Relaxed surfaces of TaNiB (P-3m1)

Miller indices refer to the conventional cell with roughly a = 3.0 Å, c = 8.5 Å. A slab's termination, or an adsorbate's site, needn't be the most stable one. Unless it was free, the lattice is the bulk crystal's, which may come from another functional.

A (0001) slab (4 B, 4 Ni and 4 Ta atoms, net moment 0.9 μB), relaxed in r2SCAN:
12
Lattice="3.0162 0 0 -1.5081 2.6121 0 0 0 30.9592" pbc="T T F"
Ni 1.508 0.871 7.541
Ta 0 0 9.355
B 1.508 0.871 11.042
B 0 1.741 11.008
Ta 0 0 12.673
Ni 0 1.741 14.595
Ni 1.508 0.871 16.364
Ta 0 0 18.286
B 0 1.741 19.917
B 1.508 0.871 19.951
Ta 0 0 21.604
Ni 0 1.741 23.418
